Relaxed structures from a DFT study of interstitial Rh in HfO2 (P21/c)

They can include metastable forms, forms that only their symmetry keeps from distorting, and reference structures, such as a clean host or a free molecule. Many lattices were held, and may come from another functional. Learned potentials proposed many of the starting structures, and made any amorphous part.

A supercell with the defect (48 Hf, 96 O and 1 Rh atoms, charge +3), relaxed in r2SCAN:
145
Lattice="-4.2489 10.3633 -5.2169 4.2489 10.3633 5.2169 11.0918 -5.1816 -5.2374" pbc="T T T"
Hf 7.753 5.409 -8.929
O 6.178 6.521 -7.949
O 6.667 9.038 -7.754
O 6.698 3.862 -7.727
O 8.489 0.902 -7.014
O 3.358 6.009 -7.014
O 8.501 6.058 -7.032
O 8.481 11.254 -7.045
Hf 5.113 4.99 -6.779
Hf 5.083 10.145 -6.761
Hf 7.311 2.401 -6.319
Hf 2.183 7.536 -6.322
Hf 7.313 7.573 -6.335
O 3.949 3.423 -6.082
O 3.924 8.601 -6.082
O 9.019 -1.708 -6.028
O 9.162 3.463 -5.988
O -1.207 8.627 -6.028
O 9.023 8.658 -6.046
O 5.747 6.432 -5.359
O 10.842 -3.904 -5.332
O 5.743 1.263 -5.342
O 10.864 1.333 -5.334
O 0.619 6.395 -5.32
O 10.781 6.482 -5.288
O 0.609 11.598 -5.324
O 5.742 11.623 -5.341
O 10.841 11.631 -5.344
O 6.235 9.116 -5.167
O 6.214 3.919 -5.119
O 1.114 9.086 -5.129
O 8.006 1.759 -4.378
O 2.937 6.89 -4.434
O 8.013 6.942 -4.397
O -2.177 12.099 -4.413
O 2.928 12.065 -4.388
O 8.063 12.122 -4.436
Hf 4.68 7.934 -4.212
Hf 4.65 13.159 -4.151
Hf 9.791 13.191 -4.156
Hf 9.773 -2.354 -4.139
Hf 9.683 2.749 -4.107
Hf 4.645 2.781 -4.142
Hf -0.461 7.976 -4.137
Hf 9.735 8.014 -4.145
Hf -0.466 13.18 -4.145
Hf 6.93 10.585 -3.776
Hf 6.843 0.192 -3.682
Hf 11.997 0.233 -3.717
Hf 1.764 5.384 -3.714
Hf 6.87 5.388 -3.714
Hf 1.747 10.541 -3.741
Hf 11.965 10.594 -3.695
Hf 6.874 15.764 -3.7
Hf 11.754 5.446 -3.497
O 3.523 9.482 -3.477
O 8.64 9.568 -3.465
O 8.619 14.697 -3.451
O 8.599 -0.827 -3.447
O 3.468 4.28 -3.447
O 8.611 4.343 -3.426
O -1.613 9.506 -3.411
O 3.475 14.654 -3.416
O 5.258 1.32 -2.734
O 10.414 1.335 -2.725
O 0.189 6.502 -2.716
O 5.294 6.495 -2.742
O 0.222 11.705 -2.703
O 5.342 11.694 -2.726
O 10.421 11.731 -2.718
O 5.29 16.87 -2.707
O 10.301 6.58 -2.639
O 5.905 8.965 -2.605
O 5.778 -1.339 -2.511
O 5.784 3.814 -2.525
O 0.676 3.861 -2.508
O 10.863 3.852 -2.519
O 0.705 9.012 -2.536
O 10.911 9.05 -2.502
O 0.664 14.221 -2.502
O 5.792 14.211 -2.519
O 7.587 0.849 -1.793
O 2.478 0.858 -1.813
O 7.566 5.978 -1.78
O 2.529 6.065 -1.838
O 12.683 6.064 -1.768
O 2.541 11.223 -1.816
O 7.593 11.202 -1.818
O 2.495 16.395 -1.8
Hf 4.451 10.1 -1.746
Hf 4.203 -0.226 -1.532
Hf -0.899 4.979 -1.51
Hf 4.24 4.951 -1.55
Hf 9.275 4.96 -1.469
Hf -0.861 10.195 -1.547
Hf 9.335 10.157 -1.53
Hf 4.209 15.312 -1.528
Hf -0.909 15.352 -1.522
Hf 1.326 2.387 -1.087
Hf 6.414 2.354 -1.088
Hf 11.556 2.387 -1.093
Hf 1.322 7.517 -1.137
Hf 6.471 7.531 -1.099
Hf 1.254 12.824 -1.088
Hf 6.521 12.796 -1.137
Hf 1.331 17.909 -1.079
Hf 11.526 7.612 -1.033
O 13.277 3.48 -0.855
O 3.121 8.633 -0.878
O 8.143 3.423 -0.808
O 3.05 3.462 -0.822
O 8.193 8.602 -0.848
O 3.008 13.804 -0.781
O 4.865 6.424 -0.115
O 9.97 6.429 -0.078
O 5.425 9.063 0.044
O 0.654 9.338 0.009
Rh 2.557 10.364 -0.003
O 4.463 11.39 -0.016
O 5.364 3.914 0.1
O 10.464 3.923 0.096
O 0.246 3.968 0.097
O 10.458 9.114 0.115
O 5.342 14.213 0.09
O 0.248 14.303 0.108
O 0.256 19.492 0.1
O 7.044 12.083 0.744
O 2.105 6.923 0.774
O 7.182 6.887 0.802
O 12.282 6.944 0.838
O 2.063 17.265 0.814
O 1.993 12.094 0.872
Hf 3.859 7.903 1.082
Hf 8.893 7.972 1.091
Hf 3.792 13.21 1.131
Hf 6.022 5.375 1.515
Hf 5.975 10.532 1.54
O 2.619 4.332 1.793
O 2.573 9.504 1.81
O 7.705 9.488 1.787
O 2.584 14.663 1.831
O 4.45 6.505 2.495
O 4.409 11.715 2.529
O 4.891 9.021 2.697
Hf 3.367 10.185 3.734
